Relaxed structures from a DFT study of these cases:
- an O vacancy with added 2 H near the interface of amorphous Al2O3 on bixbyite In2O3(001)
- an O vacancy near the interface of amorphous Al2O3 on bixbyite In2O3(001)

They can include metastable forms and reference structures, such as a clean host or a free molecule. Learned potentials proposed many of the starting structures, and made any amorphous part.

A periodic cell (Al44H2In48O137, charge +4), relaxed in r2SCAN:
231
Lattice="10.1571 0 0 0 10.1571 0 0 0 26.5713" pbc="T T T"
O 6.52 4.047 0.08
O 2.013 4.515 0.329
O 3.899 9.467 0.324
In 2.695 7.781 0.956
In 7.895 2.705 1.104
In 0.104 4.956 1.097
In 7.624 7.751 1.144
In 0.228 9.839 1.071
In 5.306 0.566 1.236
In 5.359 5.433 1.235
In 2.724 2.758 1.259
O 9.318 1.247 2.086
O 1.204 6.441 2.135
O 6.322 9.092 2.128
O 4.229 4.025 2.224
O 4.018 6.785 2.324
O 1.728 9.163 2.41
O 3.681 1.318 2.547
O 8.746 4.135 2.48
O 6.798 6.336 2.514
O 9.082 8.663 2.466
O 6.516 1.745 2.611
O 1.378 3.621 2.694
In 7.824 0.122 3.312
In 2.665 5.24 3.294
In 0.475 7.752 3.639
In 9.97 2.668 3.677
In 5.512 7.756 3.65
In 4.928 2.667 3.752
In 2.661 0.143 3.982
In 7.778 5.214 4.049
O 1.334 1.68 4.825
O 9.095 6.803 4.812
O 3.998 8.712 4.763
O 8.723 1.261 4.878
O 6.432 3.668 4.854
O 3.651 4.133 4.904
O 1.724 6.336 4.877
O 6.78 9.194 4.863
O 6.303 6.43 5.236
O 1.234 9.092 5.21
O 4.098 1.33 5.281
O 9.18 4.017 5.27
In 0.128 0.471 6.194
In 2.67 2.694 6.186
In 7.753 2.682 6.225
In 5.201 4.89 6.222
In 0.139 5.575 6.189
In 2.653 7.764 6.187
In 7.733 7.77 6.189
In 5.216 9.955 6.19
O 6.302 1.347 7.242
O 1.24 4.035 7.184
O 4.087 6.429 7.213
O 9.15 9.114 7.196
O 3.626 9.188 7.545
O 1.683 1.278 7.564
O 6.756 4.108 7.612
O 8.691 6.346 7.586
O 1.312 6.801 7.646
O 9.064 1.707 7.656
O 3.991 3.651 7.684
O 6.398 8.725 7.652
In 7.715 0.159 8.393
In 2.655 5.231 8.37
In 0.45 2.703 8.69
In 4.836 7.786 8.719
In 9.901 7.764 8.718
In 5.538 2.704 8.774
In 2.646 0.153 9.048
In 7.72 5.241 9.103
O 1.271 8.749 9.836
O 3.997 1.718 9.933
O 9.075 3.653 9.877
O 1.674 4.142 9.948
O 3.59 6.353 9.976
O 6.343 6.834 9.958
O 8.644 9.213 9.967
O 6.76 1.257 10.057
O 1.203 1.365 10.31
O 4.062 9.121 10.328
O 6.333 4.07 10.412
O 9.1 6.449 10.401
In 2.607 2.693 11.228
In 0.12 4.874 11.221
In 2.619 7.778 11.211
In 0.064 10.005 11.203
In 5.154 0.488 11.302
In 7.771 2.702 11.292
In 5.143 5.625 11.283
In 7.646 7.821 11.283
O 4.016 4.097 12.179
O 1.18 6.382 12.343
O 9.2 1.384 12.401
O 6.215 9.152 12.416
O 1.609 9.153 12.511
O 3.574 1.288 12.746
O 1.334 3.617 12.721
O 8.82 4.118 12.653
O 9 8.744 12.663
O 3.876 6.918 12.804
O 6.443 1.881 12.87
O 6.549 6.397 12.873
In 7.738 0.152 13.382
In 2.588 5.234 13.459
In 4.72 2.781 13.675
In 0.371 7.735 13.69
In 10.082 2.73 13.973
In 7.803 5.261 13.978
In 5.294 7.812 14.051
In 2.473 10.154 14.074
O 8.921 6.791 14.806
O 3.572 4.033 14.889
O 7.036 8.879 15.05
O 4.268 9.564 14.966
O 1.229 1.364 15.069
O 8.71 0.955 15.198
O 0.965 8.983 15.209
O 8.327 3.652 15.282
O 2.241 6.297 15.376
O 5.756 2.061 15.581
H 6.617 9.347 15.829
Al 7.588 2.141 15.856
O 5.221 6.233 15.85
O 0.659 3.637 15.982
Al 8.298 7.949 15.967
Al 0.061 0.135 16.061
H 5.388 2.815 16.175
Al 3.667 5.301 16.154
Al 4.653 0.525 16.262
Al 1.714 2.279 16.661
Al 9.472 4.505 16.738
O 3.463 1.662 16.789
Al 1.52 6.761 16.949
O 9.237 9.036 16.969
O 4.873 4.052 17.178
O 9.955 6.21 17.211
O 5.892 9.933 17.233
O 7.71 4.91 17.286
Al 6.01 5.435 17.27
O 7.259 7.464 17.265
O 0.647 1.036 17.515
O 7.466 1.968 17.566
O 2.898 5.884 17.736
O 1.431 8.212 18.025
O 2.163 3.059 18.28
Al 8.122 6.285 18.343
Al 3.98 2.96 18.351
Al 6.002 8.261 18.391
O 9.578 3.832 18.46
Al 9.893 8.404 18.529
Al 6.53 0.769 18.638
O 4.307 8.272 18.662
Al 8.076 2.999 18.848
O 6.253 6.265 18.927
O 4.952 1.609 19.226
Al 2.733 8.653 19.218
Al 0.863 0.823 19.294
Al 0.949 3.699 19.383
O 6.946 9.367 19.449
Al 3.197 5.877 19.524
O 9.027 7.158 19.55
O 2.503 0.223 19.643
O 6.805 3.823 19.656
O 4.081 4.245 19.676
O 9.804 9.72 19.678
O 7.725 1.498 19.949
O 1.628 5.074 20.15
O 0.334 2.244 20.247
O 2.378 7.351 20.347
Al 6.014 5.296 20.512
Al 4.018 0.88 20.722
Al 8.255 9.878 20.703
Al 6.534 2.571 20.98
O 4.492 6.273 20.96
Al 8.647 6.874 21.353
O 3.188 2.297 21.548
Al 3.848 3.961 21.452
O 7.381 5.734 21.53
O 5.651 1.177 21.687
Al 1.687 6.153 21.691
O 3.781 9.482 21.718
Al 9.415 2.288 21.75
O 5.56 3.936 21.801
O 7.892 8.439 21.799
O 7.869 3.006 22.049
Al 4.028 7.67 22.048
O 9.161 0.566 22.061
O 10.092 6.153 22.075
O 2.594 4.604 22.488
O 0.252 3.43 22.605
O 1.494 0.961 22.924
Al 1.919 2.826 22.873
O 2.498 7.282 22.859
Al 6.985 4.188 23.146
Al 2.966 10.143 23.159
Al 0.036 0.05 23.435
O 5.23 7.725 23.392
Al 6.935 8.306 23.363
Al 5.758 1.155 23.476
Al 9.997 4.977 23.475
O 0.154 8.535 23.924
O 6.921 10.021 23.994
O 4.127 0.934 24.075
O 6.205 2.721 24.124
O 6.171 5.426 24.096
O 8.455 4.67 24.172
O 7.989 7.376 24.399
Al 1.819 7.689 24.549
O 1.774 3.144 24.633
O 0.967 5.833 24.553
O 2.533 9.346 24.616
O 9.528 1.068 24.777
Al 4.861 6.358 24.849
Al 2.401 4.878 25.249
O 4.17 4.576 25.251
Al 7.498 5.81 25.271
Al 7.955 0.37 25.387
Al 9.473 7.792 25.398
O 3.183 6.796 25.465
Al 0.525 2.259 25.584
Al 5.306 3.242 25.576
Al 3.252 0.468 25.733
O 6.052 6.73 26.25
O 0.916 8.072 26.298
O 8.637 9.161 26.302
O 4.243 1.999 26.413
O 1.621 1.156 26.526
O 6.95 1.209 26.492
O 9.632 3.244 26.542
O 8.822 6.354 26.523

A periodic cell (Al44H2In48O137, charge +2), relaxed in r2SCAN:
231
Lattice="10.1571 0 0 0 10.1571 0 0 0 26.5713" pbc="T T T"
O 6.517 4.069 0.081
O 1.995 4.519 0.316
O 3.894 9.482 0.326
In 2.688 7.792 0.953
In 7.894 2.721 1.106
In 0.099 4.973 1.098
In 7.618 7.765 1.147
In 0.225 9.848 1.066
In 5.303 0.584 1.24
In 5.355 5.452 1.242
In 2.725 2.775 1.258
O 9.324 1.262 2.081
O 1.208 6.454 2.136
O 6.32 9.109 2.128
O 4.226 4.041 2.224
O 4.017 6.804 2.329
O 1.73 9.183 2.408
O 3.683 1.337 2.549
O 8.749 4.149 2.478
O 6.8 6.349 2.516
O 9.085 8.675 2.464
O 6.519 1.76 2.613
O 1.382 3.638 2.693
In 7.832 0.138 3.316
In 2.669 5.255 3.309
In 0.485 7.77 3.646
In 9.983 2.681 3.686
In 5.524 7.773 3.665
In 4.935 2.688 3.761
In 2.672 0.161 3.992
In 7.792 5.233 4.058
O 1.355 1.703 4.835
O 6.449 3.687 4.844
O 9.108 6.82 4.804
O 4.01 8.735 4.765
O 8.745 1.275 4.869
O 3.667 4.148 4.904
O 1.734 6.361 4.878
O 6.797 9.204 4.855
O 6.321 6.447 5.237
O 1.252 9.113 5.208
O 4.112 1.348 5.28
O 9.203 4.037 5.262
In 0.155 0.491 6.215
In 2.694 2.713 6.215
In 7.777 2.7 6.229
In 5.22 4.909 6.238
In 0.156 5.593 6.21
In 2.669 7.785 6.205
In 7.758 7.787 6.205
In 5.238 9.98 6.201
O 6.337 1.372 7.217
O 1.267 4.053 7.188
O 4.097 6.453 7.198
O 9.186 9.121 7.194
O 1.722 1.285 7.582
O 9.111 1.724 7.639
O 6.791 4.126 7.587
O 8.725 6.357 7.566
O 6.414 8.762 7.629
O 3.641 9.217 7.552
O 4.025 3.678 7.686
O 1.333 6.827 7.652
In 7.752 0.176 8.399
In 2.676 5.256 8.405
In 0.497 2.701 8.724
In 4.852 7.822 8.726
In 5.585 2.727 8.792
In 9.931 7.772 8.76
In 2.694 0.177 9.1
In 7.759 5.239 9.101
O 6.389 6.84 9.832
O 4.045 1.74 9.922
O 9.101 3.628 9.863
O 1.689 4.141 9.947
O 1.318 8.754 9.9
O 6.815 1.286 10.007
O 3.619 6.42 9.956
O 8.693 9.22 9.951
O 1.263 1.358 10.352
O 6.376 4.075 10.398
O 9.141 6.429 10.364
O 4.102 9.173 10.367
In 2.68 2.727 11.258
In 7.832 2.682 11.322
In 0.108 4.833 11.261
In 5.2 5.685 11.251
In 2.678 7.813 11.283
In 7.652 7.809 11.26
In 0.118 9.982 11.267
In 5.234 0.564 11.358
O 4.001 4.196 12.081
O 1.236 6.359 12.255
O 6.241 9.164 12.397
O 9.289 1.336 12.458
O 9.052 8.699 12.596
O 1.35 3.588 12.736
O 8.83 4.072 12.678
O 6.615 6.521 12.67
O 1.635 9.121 12.694
O 3.754 1.506 12.771
O 6.533 1.759 12.787
O 3.9 6.936 12.822
In 7.795 0.077 13.404
In 2.615 5.232 13.433
In 5.129 3.217 13.636
In 0.271 7.526 13.645
In 2.664 0.203 13.944
In 7.42 5.003 13.947
In 10.112 2.698 14.001
In 5.383 7.79 14.03
O 8.801 6.451 14.712
O 3.568 4.091 14.872
O 7.185 8.749 15.011
O 4.292 9.548 14.953
O 1.2 1.074 15.144
O 8.664 0.838 15.258
O 2.117 6.361 15.323
O 8.535 3.484 15.416
O 0.126 8.553 15.391
O 5.815 1.965 15.591
H 6.806 9.211 15.794
Al 7.625 2.064 15.908
O 5.064 6.375 15.86
Al 8.584 7.805 15.92
O 0.849 3.559 15.961
H 5.424 2.729 16.11
Al 3.591 5.337 16.143
Al 10.046 0.014 16.181
Al 4.727 0.504 16.237
Al 9.589 4.44 16.599
Al 1.75 2.141 16.687
O 3.515 1.631 16.783
Al 1.409 6.831 16.882
O 9.844 6.212 17.133
O 7.243 7.28 17.098
O 4.853 4.166 17.182
Al 6.01 5.586 17.169
O 8.981 9.072 17.264
O 5.9 9.887 17.278
O 7.654 4.774 17.379
O 0.619 0.968 17.563
O 7.451 1.952 17.625
O 2.741 5.891 17.7
O 1.348 8.248 18.011
O 2.188 2.97 18.313
Al 4.012 2.991 18.319
Al 8.171 6.272 18.256
Al 6.001 8.234 18.339
O 9.627 3.839 18.372
Al 7.931 3.349 18.547
O 4.278 8.189 18.635
Al 6.574 0.732 18.689
Al 9.834 8.447 18.655
O 6.268 6.302 18.92
O 4.963 1.633 19.249
Al 2.711 8.642 19.173
Al 0.851 0.815 19.342
Al 0.95 3.669 19.348
Al 3.148 5.898 19.47
O 6.933 9.284 19.469
O 2.507 0.205 19.642
O 9.008 7.102 19.557
O 6.777 3.828 19.694
O 4.067 4.289 19.657
O 9.838 9.706 19.845
O 7.667 1.4 20.052
O 1.607 5.051 20.138
O 0.334 2.251 20.26
O 2.31 7.352 20.31
Al 5.966 5.314 20.484
Al 3.997 0.893 20.71
Al 8.208 9.893 20.75
Al 6.522 2.542 20.953
O 4.453 6.301 20.959
Al 8.595 6.855 21.346
Al 3.807 3.975 21.426
O 3.144 2.309 21.531
O 7.316 5.729 21.572
O 5.589 1.192 21.718
Al 9.343 2.296 21.694
Al 1.655 6.156 21.655
O 3.762 9.484 21.73
O 5.511 3.94 21.792
O 7.871 8.428 21.831
O 9.116 0.59 22.122
O 7.82 3.022 22.057
O 10.058 6.151 22.066
Al 4.007 7.68 22.052
O 2.553 4.611 22.481
O 0.198 3.414 22.602
Al 1.873 2.83 22.842
O 2.465 7.285 22.842
O 1.485 0.963 22.94
Al 6.946 4.238 23.092
Al 2.957 10.154 23.163
Al 0.019 0.069 23.443
O 5.201 7.734 23.412
Al 6.909 8.314 23.378
Al 5.737 1.182 23.485
Al 9.972 4.971 23.459
O 0.135 8.548 23.935
O 6.891 10.031 24.013
O 4.109 0.942 24.096
O 6.184 2.743 24.132
O 6.141 5.435 24.111
O 8.426 4.694 24.16
O 7.958 7.389 24.423
Al 1.795 7.696 24.532
O 1.751 3.155 24.615
O 0.937 5.84 24.551
O 2.524 9.347 24.619
O 9.525 1.065 24.813
Al 4.838 6.377 24.852
Al 2.374 4.88 25.231
O 4.145 4.592 25.263
Al 7.478 5.809 25.273
Al 7.941 0.378 25.392
Al 9.455 7.797 25.4
O 3.157 6.81 25.462
Al 0.518 2.272 25.583
Al 5.297 3.271 25.571
Al 3.246 0.478 25.732
O 6.028 6.747 26.259
O 0.898 8.084 26.308
O 8.62 9.166 26.308
O 4.244 2.019 26.421
O 1.623 1.174 26.526
O 6.951 1.221 26.506
O 9.624 3.261 26.539
O 8.808 6.357 26.53

A periodic cell (Al44H2In48O137, charge +1, net moment 1 μB), relaxed in r2SCAN:
231
Lattice="10.1571 0 0 0 10.1571 0 0 0 26.5713" pbc="T T T"
O 6.498 4.046 0.12
O 1.968 4.529 0.275
O 3.884 9.482 0.348
In 2.68 7.781 0.949
In 7.88 2.707 1.112
In 0.087 4.973 1.078
In 7.602 7.767 1.139
In 0.214 9.843 1.061
In 5.294 0.585 1.245
In 2.707 2.797 1.236
In 5.348 5.444 1.255
O 9.316 1.254 2.089
O 1.2 6.45 2.136
O 6.311 9.109 2.132
O 4.204 4.044 2.227
O 4.007 6.803 2.334
O 1.72 9.18 2.407
O 3.664 1.348 2.544
O 8.74 4.147 2.478
O 6.792 6.352 2.522
O 9.073 8.672 2.464
O 6.506 1.755 2.621
O 1.371 3.644 2.681
In 7.825 0.134 3.315
In 2.655 5.257 3.306
In 0.478 7.773 3.64
In 9.973 2.686 3.674
In 5.516 7.773 3.66
In 4.917 2.688 3.756
In 2.66 0.166 3.982
In 7.789 5.237 4.051
O 1.343 1.712 4.825
O 6.438 3.692 4.825
O 9.103 6.823 4.796
O 4.001 8.737 4.753
O 8.736 1.282 4.865
O 3.653 4.152 4.902
O 1.727 6.366 4.875
O 6.787 9.207 4.852
O 6.314 6.452 5.234
O 1.245 9.12 5.203
O 4.095 1.348 5.276
O 9.201 4.042 5.258
In 0.146 0.505 6.206
In 2.679 2.717 6.209
In 7.769 2.708 6.218
In 5.214 4.912 6.227
In 0.153 5.599 6.206
In 2.666 7.788 6.199
In 7.749 7.792 6.197
In 5.223 9.977 6.196
O 6.327 1.375 7.187
O 1.261 4.061 7.193
O 4.093 6.45 7.19
O 9.178 9.133 7.171
O 8.727 6.374 7.546
O 3.635 9.214 7.536
O 1.706 1.293 7.573
O 9.1 1.739 7.636
O 6.788 4.135 7.559
O 1.335 6.83 7.642
O 6.406 8.763 7.623
O 4.013 3.675 7.67
In 7.743 0.181 8.385
In 2.677 5.257 8.413
In 0.485 2.717 8.731
In 4.854 7.8 8.73
In 9.946 7.799 8.739
In 5.56 2.719 8.762
In 2.663 0.168 9.082
In 7.76 5.264 9.075
O 6.402 6.836 9.828
O 4.002 1.738 9.915
O 9.11 3.681 9.857
O 1.319 8.768 9.886
O 8.718 9.243 9.926
O 6.779 1.29 9.957
O 1.699 4.143 9.963
O 3.625 6.387 9.962
O 1.226 1.375 10.339
O 6.365 4.074 10.312
O 9.183 6.459 10.323
O 4.079 9.151 10.308
In 7.716 7.835 11.232
In 5.173 0.532 11.29
In 2.642 2.692 11.3
In 7.792 2.719 11.251
In 0.144 4.905 11.266
In 5.236 5.613 11.267
In 2.676 7.824 11.286
In 0.115 10.009 11.291
O 4.081 4.047 12.136
O 6.281 9.183 12.237
O 1.228 6.438 12.335
O 9.162 1.386 12.387
O 8.769 4.141 12.622
O 6.792 6.445 12.582
O 9.087 8.78 12.632
O 6.42 1.843 12.664
O 1.342 3.654 12.744
O 4.025 6.877 12.692
O 1.675 9.193 12.657
O 3.588 1.276 12.806
H 6.536 3.71 13.327
In 7.694 0.122 13.435
In 2.719 5.277 13.375
In 4.787 2.703 13.807
In 0.403 7.761 13.781
In 9.997 2.734 13.913
In 5.519 7.753 13.909
In 7.898 5.384 14.072
In 2.547 0.044 14.289
O 3.771 4.194 14.81
O 8.922 7.01 14.862
O 6.965 8.959 14.904
O 4.197 9.074 14.97
O 1.04 1.399 15.077
O 8.67 1.075 15.23
O 5.79 1.365 15.234
O 6.138 5.941 15.178
O 2.154 6.279 15.244
O 9.205 4.112 15.346
O 1.097 8.893 15.448
H 6.818 3.486 15.48
Al 7.288 1.916 15.902
Al 8.014 8.085 15.967
Al 4.789 0.164 16.082
Al 10.149 0.15 16.112
O 3.33 1.163 16.233
Al 3.024 4.899 16.28
O 1.539 3.854 16.368
Al 6.084 4.72 16.393
Al 1.899 2.086 16.72
Al 10.143 4.737 16.72
Al 1.653 7.258 16.682
O 9.132 9.054 16.956
O 4.641 4.062 17.124
O 0.082 6.469 17.18
O 7.038 7.54 17.32
O 0.636 1.062 17.541
O 7.517 4.85 17.458
O 7.341 2.018 17.632
O 2.831 6.074 17.643
O 5.605 9.893 17.56
O 1.461 8.469 18.025
O 9.773 3.908 18.332
O 2.443 2.791 18.439
Al 7.626 6.324 18.428
Al 9.873 8.147 18.399
Al 8.03 3.429 18.497
Al 4.168 3.179 18.578
Al 5.851 8.268 18.567
Al 6.5 0.783 18.761
O 4.138 7.976 18.947
Al 0.762 0.708 19.291
O 4.993 1.776 19.373
Al 1.105 3.589 19.369
Al 3.334 6.19 19.408
O 6.22 6.575 19.393
Al 2.606 8.706 19.352
O 8.92 6.964 19.47
O 6.829 9.367 19.594
O 9.747 9.54 19.626
O 6.921 3.885 19.749
O 4.29 4.547 19.666
O 2.461 0.262 19.755
O 7.702 1.421 20.072
O 0.305 2.194 20.183
O 1.885 4.891 20.248
O 2.113 7.325 20.31
Al 5.95 5.314 20.612
Al 8.239 9.827 20.683
Al 3.936 1.004 20.786
Al 6.505 2.56 20.959
O 4.303 6.264 21.211
Al 8.581 6.787 21.285
Al 3.713 4.236 21.44
O 3.108 2.479 21.505
Al 9.293 2.264 21.606
O 5.54 1.222 21.747
O 7.323 5.674 21.737
Al 1.673 6.167 21.658
O 5.462 3.944 21.809
O 7.903 8.372 21.812
O 3.744 9.497 21.771
O 9.188 0.531 22.031
O 10.065 6.114 22.016
O 7.783 2.948 22.127
Al 4.002 7.719 22.2
O 0.172 3.395 22.522
O 2.513 4.679 22.693
Al 1.851 2.86 22.832
O 1.507 0.977 22.943
O 2.413 7.355 22.87
Al 6.952 4.238 23.106
Al 2.945 10.15 23.209
Al 0.026 0.076 23.415
Al 9.968 4.956 23.424
Al 6.951 8.299 23.361
Al 5.74 1.188 23.496
O 5.228 7.748 23.494
O 0.12 8.569 23.955
O 6.914 10.028 23.987
O 4.116 0.925 24.127
O 6.174 2.737 24.17
O 8.442 4.673 24.183
O 6.134 5.403 24.171
O 7.96 7.375 24.443
O 1.684 3.156 24.61
O 0.872 5.876 24.569
Al 1.765 7.71 24.55
O 2.498 9.36 24.665
O 9.51 1.064 24.786
Al 4.842 6.37 24.896
Al 2.345 4.881 25.165
O 4.125 4.598 25.314
Al 7.495 5.796 25.278
Al 7.94 0.366 25.38
Al 9.457 7.778 25.401
O 3.146 6.82 25.454
Al 0.485 2.263 25.58
Al 5.282 3.281 25.584
Al 3.237 0.484 25.756
O 6.03 6.749 26.292
O 0.886 8.08 26.327
O 8.62 9.158 26.308
O 4.232 2.02 26.435
O 1.604 1.18 26.534
O 6.953 1.188 26.517
O 9.602 3.239 26.557
O 8.8 6.348 26.551

A periodic cell (Al44H2In48O137, charge +2), relaxed in r2SCAN:
231
Lattice="10.1571 0 0 0 10.1571 0 0 0 26.5713" pbc="T T T"
O 6.501 4.055 0.115
O 1.968 4.539 0.286
O 3.88 9.489 0.346
In 2.678 7.789 0.943
In 7.877 2.713 1.107
In 0.08 4.982 1.072
In 7.594 7.772 1.134
In 0.209 9.85 1.056
In 5.292 0.59 1.238
In 2.702 2.798 1.232
In 5.34 5.447 1.246
O 9.311 1.258 2.095
O 1.191 6.454 2.134
O 6.304 9.114 2.134
O 4.201 4.048 2.225
O 3.999 6.807 2.331
O 1.712 9.183 2.406
O 3.661 1.35 2.545
O 8.737 4.151 2.479
O 6.783 6.356 2.521
O 9.063 8.679 2.464
O 6.503 1.761 2.619
O 1.37 3.642 2.685
In 7.817 0.139 3.308
In 2.648 5.261 3.29
In 0.467 7.776 3.628
In 5.504 7.776 3.649
In 4.912 2.689 3.745
In 9.964 2.691 3.666
In 2.651 0.167 3.971
In 7.779 5.238 4.043
O 1.331 1.709 4.824
O 6.43 3.689 4.831
O 9.094 6.825 4.794
O 3.993 8.741 4.751
O 8.72 1.285 4.875
O 3.644 4.155 4.897
O 1.718 6.362 4.87
O 6.777 9.218 4.856
O 6.304 6.457 5.233
O 1.231 9.119 5.201
O 4.093 1.353 5.28
O 9.188 4.041 5.262
In 0.127 0.502 6.192
In 2.668 2.72 6.186
In 7.759 2.709 6.218
In 5.202 4.911 6.208
In 0.145 5.601 6.189
In 2.654 7.787 6.178
In 7.74 7.799 6.179
In 5.213 9.979 6.189
O 6.313 1.372 7.229
O 1.251 4.062 7.185
O 4.079 6.443 7.18
O 9.163 9.138 7.177
O 8.716 6.384 7.541
O 3.623 9.205 7.528
O 1.687 1.293 7.563
O 6.771 4.136 7.562
O 1.327 6.831 7.64
O 6.397 8.762 7.628
O 9.076 1.738 7.661
O 3.994 3.674 7.668
In 7.726 0.176 8.388
In 2.662 5.255 8.394
In 0.49 2.718 8.709
In 4.843 7.775 8.699
In 9.933 7.798 8.72
In 5.536 2.731 8.753
In 2.629 0.15 9.049
In 7.741 5.286 9.054
O 9.124 3.711 9.828
O 6.387 6.847 9.842
O 3.982 1.72 9.896
O 1.299 8.762 9.883
O 8.702 9.258 9.932
O 6.735 1.281 10.041
O 1.695 4.145 9.963
O 3.621 6.357 9.963
O 1.223 1.379 10.346
O 6.363 4.074 10.304
O 9.17 6.465 10.325
O 4.049 9.105 10.276
In 5.103 0.462 11.227
In 7.834 2.721 11.156
In 7.712 7.846 11.223
In 2.653 2.709 11.275
In 0.134 4.909 11.257
In 5.232 5.605 11.268
In 2.656 7.793 11.262
In 0.119 10.004 11.281
O 4.099 4.024 12.178
O 1.222 6.429 12.331
O 6.301 9.295 12.269
O 9.123 1.381 12.38
O 8.723 4.127 12.632
O 6.791 6.476 12.587
O 9.114 8.754 12.625
O 1.691 9.19 12.648
O 1.344 3.649 12.733
O 4.027 6.88 12.686
O 3.668 1.234 12.775
O 6.574 2.285 12.923
H 7.165 2.876 13.414
In 2.714 5.287 13.373
In 7.774 0.064 13.471
In 0.443 7.755 13.797
In 4.673 2.676 13.906
In 10.011 2.746 13.916
In 5.509 7.737 13.934
In 7.95 5.449 14.069
In 2.546 0.024 14.29
O 3.76 4.235 14.824
O 8.952 7.05 14.877
O 6.967 8.934 14.913
O 4.182 9.045 14.988
O 1.038 1.399 15.061
O 6.153 5.899 15.14
O 8.667 1.071 15.232
O 5.781 1.318 15.211
O 2.135 6.3 15.238
O 9.214 4.14 15.323
H 6.809 3.46 15.403
O 1.102 8.91 15.454
Al 7.265 1.879 15.905
Al 8.025 8.09 15.996
Al 0.003 0.148 16.128
Al 4.777 0.14 16.09
O 3.337 1.193 16.17
Al 3.009 4.91 16.297
O 1.53 3.859 16.352
Al 6.1 4.713 16.39
Al 1.901 2.098 16.723
Al 10.132 4.738 16.728
Al 1.648 7.255 16.703
O 9.134 9.066 16.974
O 4.653 4.055 17.113
O 0.076 6.467 17.184
O 7.035 7.52 17.319
O 7.532 4.833 17.445
O 0.65 1.066 17.54
O 7.315 2.021 17.621
O 2.825 6.078 17.645
O 5.601 9.886 17.56
O 1.458 8.473 18.032
O 9.774 3.893 18.326
O 2.45 2.804 18.421
Al 7.63 6.306 18.436
Al 9.872 8.153 18.424
Al 8.031 3.406 18.511
Al 4.177 3.188 18.583
Al 5.852 8.256 18.581
Al 6.487 0.782 18.768
O 4.134 7.975 18.944
Al 0.765 0.712 19.301
O 4.984 1.773 19.363
Al 1.109 3.592 19.372
Al 3.324 6.19 19.422
O 6.221 6.574 19.391
Al 2.609 8.711 19.363
O 8.919 6.964 19.474
O 6.829 9.37 19.593
O 9.748 9.549 19.633
O 2.465 0.27 19.749
O 6.915 3.896 19.742
O 4.289 4.554 19.666
O 7.701 1.437 20.049
O 0.31 2.201 20.185
O 1.883 4.904 20.236
O 2.106 7.331 20.314
Al 5.949 5.325 20.621
Al 8.236 9.837 20.689
Al 3.939 1.008 20.791
Al 6.512 2.571 20.961
O 4.303 6.272 21.209
Al 8.583 6.794 21.297
Al 3.72 4.237 21.445
O 3.11 2.485 21.502
Al 9.307 2.276 21.622
O 5.548 1.228 21.74
O 7.323 5.681 21.739
Al 1.672 6.172 21.667
O 5.466 3.948 21.807
O 7.902 8.381 21.813
O 3.742 9.502 21.766
O 9.185 0.543 22.03
O 10.065 6.118 22.021
O 7.792 2.96 22.12
Al 4.003 7.725 22.205
O 0.181 3.406 22.529
O 2.515 4.686 22.685
Al 1.858 2.868 22.84
O 1.504 0.985 22.939
O 2.414 7.362 22.872
Al 6.956 4.242 23.111
Al 2.94 10.155 23.207
Al 0.024 0.081 23.416
Al 9.969 4.964 23.432
Al 6.951 8.305 23.365
Al 5.739 1.192 23.494
O 5.228 7.755 23.496
O 0.118 8.573 23.953
O 6.914 10.034 23.985
O 4.113 0.933 24.119
O 6.175 2.742 24.165
O 8.442 4.676 24.187
O 6.132 5.408 24.171
O 7.96 7.377 24.443
O 1.69 3.164 24.616
O 0.874 5.882 24.573
Al 1.762 7.717 24.551
O 2.494 9.368 24.664
O 9.509 1.072 24.784
Al 4.842 6.378 24.897
Al 2.346 4.892 25.178
O 4.126 4.606 25.322
Al 7.493 5.799 25.282
Al 7.939 0.373 25.378
Al 9.454 7.784 25.401
O 3.145 6.827 25.456
Al 0.485 2.269 25.579
Al 5.284 3.286 25.581
Al 3.235 0.49 25.753
O 6.03 6.757 26.293
O 0.883 8.087 26.327
O 8.617 9.165 26.308
O 4.231 2.025 26.432
O 1.602 1.185 26.535
O 6.951 1.195 26.515
O 9.603 3.243 26.559
O 8.798 6.354 26.552
